Relaxed structures: Fm-3m Co2MnGe(111) on P-3m1 BaMg2As2(0001)

4 cells of Co2MnGe(111) on 3 of BaMg2As2(0001), with [1-10] along [1-100]; the film is strained by −3.5% and −3.5% in the plane and +3.8% along its normal. The learned potential PET-MAD placed the film on the substrate, for up to three pairs of terminations. DFT then relaxed up to 6 Å on each side of the interface, with the rest of the substrate held and the rest of the film rigid, and the same atoms of each slab alone.

The interface (18 As, 9 Ba, 32 Co, 16 Ge, 18 Mg and 16 Mn atoms), relaxed in r2SCAN+rVV10:
109
Lattice="0 7.7389 0 -6.702 -3.8694 0 0 0 50.4" pbc="T T F"
Mg -4.472 -2.578 7.471
Mg -2.239 1.292 7.471
Mg -0.004 5.161 7.471
As -2.237 -1.289 8.048
As -4.471 2.58 8.048
As -0.003 2.58 8.048
Ba -6.7 -3.865 10.245
Ba -4.466 0.005 10.245
Ba -2.232 3.874 10.245
As -4.468 -2.58 12.351
As -2.234 1.29 12.351
As 0 5.159 12.351
Mg -2.234 -1.29 13.15
Mg -4.468 2.58 13.15
Mg 0 2.58 13.15
Mg -4.468 -2.58 15.047
Mg -2.234 1.29 15.047
Mg 0 5.159 15.047
As -2.234 -1.29 15.845
As -4.468 2.58 15.845
As 0 2.58 15.845
Ba -4.468 0 17.963
Ba 0 0 17.963
Ba -2.234 3.869 17.963
As -4.468 -2.58 20.08
As -2.234 1.29 20.08
As 0 5.159 20.08
Mg -2.234 -1.29 20.878
Mg -4.468 2.58 20.878
Mg 0 2.58 20.878
Mg -4.468 -2.58 22.776
Mg -2.234 1.29 22.776
Mg 0 5.159 22.776
As -2.234 -1.29 23.574
As -4.468 2.58 23.574
As 0 2.58 23.574
Ba -0.118 0.001 25.681
Ba -4.411 0.101 25.679
Ba -2.177 3.77 25.678
As -4.467 -2.58 27.308
As -0.003 5.158 27.861
Mg -5.632 -0.852 28.805
Mg -5.378 3.283 28.802
Mg -2.392 5.303 28.809
As -2.245 1.287 28.899
Co -1.079 -0.558 29.773
Co -4.419 1.218 29.781
Co -1.208 3.207 29.775
Co -4.474 -2.582 29.991
Mn -0.005 5.158 30.603
Mn -3.321 -0.645 30.723
Mn -0.017 1.316 30.734
Mn -3.368 3.197 30.725
Co -5.587 -0.628 31.503
Co -2.237 1.289 31.543
Co -5.601 3.214 31.501
Co -2.224 5.151 31.503
Ge -4.479 1.291 32.344
Ge -1.114 3.231 32.342
Ge -1.116 7.085 32.343
Ge -4.471 -2.58 32.382
Co -3.35 -0.639 33.209
Co -0.011 1.29 33.212
Co -3.349 3.218 33.209
Co -0.003 5.159 33.168
Mn -5.589 -0.642 34.028
Mn -2.237 1.289 34.04
Mn -5.589 3.221 34.028
Mn -2.234 5.159 34.028
Co -4.471 -2.58 34.883
Co -1.119 -0.647 34.88
Co -4.472 1.288 34.881
Co -1.119 3.225 34.879
Ge -3.354 -0.645 35.697
Ge -0.003 1.289 35.697
Ge -3.354 3.224 35.697
Ge -0.003 5.159 35.697
Co -5.588 -0.645 36.546
Co -2.237 1.29 36.546
Co -5.588 3.224 36.546
Co -2.237 5.159 36.546
Mn -4.471 -2.58 37.396
Mn -1.12 -0.645 37.396
Mn -4.471 1.29 37.396
Mn -1.12 3.224 37.396
Co -3.354 -0.645 38.245
Co -0.003 1.289 38.245
Co -3.354 3.224 38.245
Co -0.003 5.159 38.245
Ge -5.588 -0.645 39.095
Ge -2.237 1.29 39.095
Ge -5.588 3.224 39.095
Ge -2.237 5.159 39.095
Co -4.471 -2.58 39.944
Co -1.12 -0.645 39.944
Co -4.471 1.29 39.944
Co -1.12 3.224 39.944
Mn -3.354 -0.645 40.794
Mn -0.003 1.289 40.794
Mn -3.354 3.224 40.794
Mn -0.003 5.159 40.794
Co -5.588 -0.645 41.643
Co -2.237 1.29 41.643
Co -5.588 3.224 41.643
Co -2.237 5.159 41.643
Ge -4.471 -2.58 42.493
Ge -1.12 -0.645 42.493
Ge -4.471 1.29 42.493
Ge -1.12 3.224 42.493

The strained slab of Fm-3m Co2MnGe(111) alone (32 Co, 16 Ge and 16 Mn atoms), relaxed in r2SCAN+rVV10:
64
Lattice="0 7.7389 0 -6.702 -3.8694 0 0 0 25.92" pbc="T T F"
Co -4.447 1.286 6.72
Co -1.096 3.22 6.72
Co -4.447 5.155 6.72
Co -1.096 7.09 6.72
Mn -6.681 -2.584 7.571
Mn -3.33 -0.649 7.571
Mn -6.681 1.285 7.571
Mn -3.33 3.22 7.571
Co -5.564 -0.649 8.343
Co -2.213 1.285 8.343
Co -5.564 3.22 8.343
Co -2.213 5.155 8.343
Ge -4.447 1.286 9.19
Ge -1.096 3.221 9.19
Ge -4.447 5.155 9.19
Ge -1.096 7.09 9.19
Co -6.681 -2.583 10.057
Co -3.329 -0.648 10.057
Co -6.681 1.287 10.057
Co -3.329 3.221 10.057
Mn -5.564 -0.648 10.864
Mn -2.213 1.286 10.864
Mn -5.564 3.221 10.864
Mn -2.213 5.156 10.864
Co -4.447 1.286 11.721
Co -1.096 3.221 11.721
Co -4.447 5.156 11.721
Co -1.096 7.09 11.721
Ge -6.681 -2.583 12.535
Ge -3.329 -0.648 12.535
Ge -6.681 1.287 12.535
Ge -3.329 3.221 12.535
Co -5.564 -0.648 13.385
Co -2.212 1.287 13.385
Co -5.564 3.221 13.385
Co -2.212 5.156 13.385
Mn -4.447 1.287 14.234
Mn -1.095 3.221 14.234
Mn -4.447 5.156 14.234
Mn -1.095 7.091 14.234
Co -6.681 -2.583 15.084
Co -3.329 -0.648 15.084
Co -6.681 1.287 15.084
Co -3.329 3.221 15.084
Ge -5.564 -0.648 15.934
Ge -2.212 1.287 15.934
Ge -5.564 3.221 15.934
Ge -2.212 5.156 15.934
Co -4.447 1.287 16.783
Co -1.095 3.221 16.783
Co -4.447 5.156 16.783
Co -1.095 7.091 16.783
Mn -6.681 -2.583 17.633
Mn -3.329 -0.648 17.633
Mn -6.681 1.287 17.633
Mn -3.329 3.221 17.633
Co -5.564 -0.648 18.482
Co -2.212 1.287 18.482
Co -5.564 3.221 18.482
Co -2.212 5.156 18.482
Ge -4.447 1.287 19.332
Ge -1.095 3.221 19.332
Ge -4.447 5.156 19.332
Ge -1.095 7.091 19.332

The interface (18 As, 9 Ba, 32 Co, 16 Ge, 18 Mg and 16 Mn atoms), relaxed in r2SCAN+rVV10:
109
Lattice="0 7.7389 0 -6.702 -3.8694 0 0 0 50.4" pbc="T T F"
Mg -4.472 -2.578 7.074
Mg -2.239 1.292 7.074
Mg -0.004 5.161 7.074
As -2.237 -1.289 7.651
As -4.471 2.58 7.651
As -0.003 2.58 7.651
Ba -6.7 -3.865 9.848
Ba -4.466 0.005 9.848
Ba -2.232 3.874 9.848
As -4.468 -2.58 11.954
As -2.234 1.29 11.954
As 0 5.159 11.954
Mg -2.234 -1.29 12.752
Mg -4.468 2.58 12.752
Mg 0 2.58 12.752
Mg -4.468 -2.58 14.65
Mg -2.234 1.29 14.65
Mg 0 5.159 14.65
As -2.234 -1.29 15.448
As -4.468 2.58 15.448
As 0 2.58 15.448
Ba -4.468 0 17.565
Ba 0 0 17.565
Ba -2.234 3.869 17.565
As -4.468 -2.58 19.683
As -2.234 1.29 19.683
As 0 5.159 19.683
Mg -2.234 -1.29 20.481
Mg -4.468 2.58 20.481
Mg 0 2.58 20.481
Mg -4.468 -2.58 22.379
Mg -2.234 1.29 22.379
Mg 0 5.159 22.379
As -2.234 -1.29 23.177
As -4.468 2.58 23.177
As 0 2.58 23.177
Ba -6.673 -3.846 25.28
Ba -4.47 -0.032 25.28
Ba -2.274 3.892 25.284
As -0.007 5.162 27.142
As -2.244 1.3 27.36
As -4.479 -2.57 27.693
Mg -4.495 2.336 28.241
Mg -0.199 2.709 28.217
Mg -2.022 6.569 28.219
Co -4.495 -2.54 30.124
Ge -2.26 1.324 30.237
Ge -5.633 -0.427 30.41
Ge -5.756 3.16 30.411
Ge -2.101 5.122 30.417
Co -1.208 -0.594 31.082
Co -4.449 1.377 31.078
Co -1.125 3.196 31.085
Mn -6.601 -2.559 31.746
Mn -3.457 -0.708 31.747
Mn -3.427 3.378 31.749
Mn -0.027 5.197 31.945
Co -2.261 1.327 32.694
Co -5.62 -0.607 32.812
Co -5.609 3.255 32.814
Co -2.256 5.203 32.815
Ge -4.495 -2.541 33.644
Ge -1.158 -0.581 33.594
Ge -4.466 1.327 33.594
Ge -1.159 3.237 33.594
Co -3.383 -0.612 34.396
Co -0.022 1.327 34.395
Co -3.38 3.268 34.395
Co -0.028 5.197 34.43
Mn -5.614 -0.604 35.288
Mn -2.262 1.328 35.254
Mn -5.613 3.261 35.289
Mn -2.259 5.198 35.29
Co -4.496 -2.541 36.1
Co -1.145 -0.606 36.1
Co -4.496 1.329 36.1
Co -1.145 3.264 36.1
Ge -3.379 -0.606 36.95
Ge -0.028 1.329 36.95
Ge -3.379 3.264 36.95
Ge -0.028 5.198 36.95
Co -5.613 -0.606 37.799
Co -2.262 1.329 37.799
Co -5.613 3.264 37.799
Co -2.262 5.198 37.799
Mn -4.496 -2.541 38.649
Mn -1.145 -0.606 38.649
Mn -4.496 1.329 38.649
Mn -1.145 3.264 38.649
Co -3.379 -0.606 39.498
Co -0.028 1.329 39.498
Co -3.379 3.264 39.498
Co -0.028 5.198 39.498
Ge -5.613 -0.606 40.348
Ge -2.262 1.329 40.348
Ge -5.613 3.264 40.348
Ge -2.262 5.198 40.348
Co -4.496 -2.541 41.198
Co -1.145 -0.606 41.198
Co -4.496 1.329 41.198
Co -1.145 3.264 41.198
Mn -3.379 -0.606 42.047
Mn -0.028 1.329 42.047
Mn -3.379 3.264 42.047
Mn -0.028 5.198 42.047
Co -5.613 -0.606 42.897
Co -2.262 1.329 42.897
Co -5.613 3.264 42.897
Co -2.262 5.198 42.897

The strained slab of Fm-3m Co2MnGe(111) alone (32 Co, 16 Ge and 16 Mn atoms), relaxed in r2SCAN+rVV10:
64
Lattice="0 7.7389 0 -6.702 -3.8694 0 0 0 25.92" pbc="T T F"
Ge -5.647 -0.574 6.81
Ge -2.296 1.361 6.81
Ge -5.647 3.296 6.81
Ge -2.296 5.23 6.81
Co -4.53 -2.509 7.586
Co -1.179 -0.574 7.586
Co -4.53 1.361 7.586
Co -1.179 3.296 7.586
Mn -3.413 -0.573 8.264
Mn -0.061 1.361 8.264
Mn -3.413 3.296 8.264
Mn -0.061 5.231 8.264
Co -5.647 -0.573 9.239
Co -2.296 1.361 9.239
Co -5.647 3.296 9.239
Co -2.296 5.231 9.239
Ge -4.53 -2.509 10.039
Ge -1.179 -0.575 10.039
Ge -4.53 1.36 10.039
Ge -1.179 3.295 10.039
Co -3.413 -0.575 10.859
Co -0.062 1.36 10.859
Co -3.413 3.295 10.859
Co -0.062 5.229 10.859
Mn -5.647 -0.575 11.718
Mn -2.296 1.36 11.718
Mn -5.647 3.295 11.718
Mn -2.296 5.229 11.718
Co -4.531 -2.51 12.535
Co -1.18 -0.576 12.535
Co -4.531 1.359 12.535
Co -1.18 3.294 12.535
Ge -3.414 -0.576 13.385
Ge -0.063 1.359 13.385
Ge -3.414 3.294 13.385
Ge -0.063 5.228 13.385
Co -5.648 -0.576 14.234
Co -2.297 1.359 14.234
Co -5.648 3.294 14.234
Co -2.297 5.228 14.234
Mn -4.531 -2.51 15.084
Mn -1.18 -0.576 15.084
Mn -4.531 1.359 15.084
Mn -1.18 3.294 15.084
Co -3.414 -0.576 15.934
Co -0.063 1.359 15.934
Co -3.414 3.294 15.934
Co -0.063 5.228 15.934
Ge -5.648 -0.576 16.783
Ge -2.297 1.359 16.783
Ge -5.648 3.294 16.783
Ge -2.297 5.228 16.783
Co -4.531 -2.51 17.633
Co -1.18 -0.576 17.633
Co -4.531 1.359 17.633
Co -1.18 3.294 17.633
Mn -3.414 -0.576 18.482
Mn -0.063 1.359 18.482
Mn -3.414 3.294 18.482
Mn -0.063 5.228 18.482
Co -5.648 -0.576 19.332
Co -2.297 1.359 19.332
Co -5.648 3.294 19.332
Co -2.297 5.228 19.332
